Relaxed structures: CrHfAs2

In CrHfAs2, one Hf atom in 8 was replaced by Sc or Mo. All runs used one cell of 32 atoms, in which the atoms and the lattice relaxed.

Sc substituting for Hf in CrHfAs2 (P-3m1), 1 in 8, spin-polarized, relaxed in r2SCAN:
{"group": "P3m1", "cell": {"a": 7.436, "c": 12.384}, "sites": [["As", "1b", "1/3", "2/3", 0.135], ["As", "1b", "1/3", "2/3", 0.6353], ["As", "1c", "2/3", "1/3", 0.3647], ["As", "1c", "2/3", "1/3", 0.8651], ["As", "3d", 0.1667, 0.3334, 0.3644], ["As", "3d", 0.1671, 0.3343, 0.8638], ["As", "3d", 0.3333, 0.1667, 0.6355], ["As", "3d", 0.3342, 0.1671, 0.1362], ["Cr", "1a", 0, 0, 0.2493], ["Cr", "1a", 0, 0, 0.7507], ["Cr", "3d", 0.0008, 0.5004, 0.7501], ["Cr", "3d", 0.5005, 0.001, 0.2499], ["Hf", "1a", 0, 0, 0.5], ["Hf", "3d", 0, 0.5, 0.5], ["Hf", "3d", 0, 0.5, 0], ["Sc", "1a", 0, 0, 0]]}

Sc substituting for Hf in CrHfAs2 (P-3m1), 1 in 8, spin-polarized, relaxed in PBEsol:
{"group": "P-3m1", "cell": {"a": 7.329, "c": 12.102}, "sites": [["As", "2d", "1/3", "2/3", 0.1388], ["As", "2d", "1/3", "2/3", 0.6395], ["As", "6i", 0.1665, 0.3331, 0.8603], ["As", "6i", 0.1667, 0.3335, 0.3608], ["Cr", "2c", 0, 0, 0.25], ["Cr", "6i", 0.0003, 0.5002, 0.7503], ["Hf", "1b", 0, 0, 0.5], ["Hf", "3e", 0, 0.5, 0], ["Hf", "3f", 0, 0.5, 0.5], ["Sc", "1a", 0, 0, 0]]}

Mo substituting for Hf in CrHfAs2 (P-3m1), 1 in 8, spin-polarized, relaxed in r2SCAN:
{"group": "P3m1", "cell": {"a": 7.381, "c": 12.36}, "sites": [["As", "1b", "1/3", "2/3", 0.1345], ["As", "1b", "1/3", "2/3", 0.6369], ["As", "1c", "2/3", "1/3", 0.3626], ["As", "1c", "2/3", "1/3", 0.8648], ["As", "3d", 0.1635, 0.3271, 0.8671], ["As", "3d", 0.1666, 0.3333, 0.3639], ["As", "3d", 0.3272, 0.1636, 0.1331], ["As", "3d", 0.3333, 0.1666, 0.6362], ["Cr", "1a", 0, 0, 0.2486], ["Cr", "1a", 0, 0, 0.7516], ["Cr", "3d", 0.0021, 0.5011, 0.2479], ["Cr", "3d", 0.5004, 0.0008, 0.752], ["Hf", "1a", 0, 0, 0.5001], ["Hf", "3d", 0.5002, 0.0004, 0], ["Hf", "3d", 0.5003, 0.0006, 0.5], ["Mo", "1a", 0, 0, 0.0001]]}

Mo substituting for Hf in CrHfAs2 (P-3m1), 1 in 8, spin-polarized, relaxed in PBEsol:
{"group": "P-3m1", "cell": {"a": 7.28, "c": 12.07}, "sites": [["As", "2d", "1/3", "2/3", 0.1383], ["As", "2d", "1/3", "2/3", 0.6414], ["As", "6i", 0.1633, 0.3265, 0.8636], ["As", "6i", 0.167, 0.334, 0.3601], ["Cr", "2c", 0, 0, 0.2492], ["Cr", "6i", 0.0009, 0.5005, 0.2475], ["Hf", "1b", 0, 0, 0.5], ["Hf", "3e", 0, 0.5, 0], ["Hf", "3f", 0, 0.5, 0.5], ["Mo", "1a", 0, 0, 0]]}
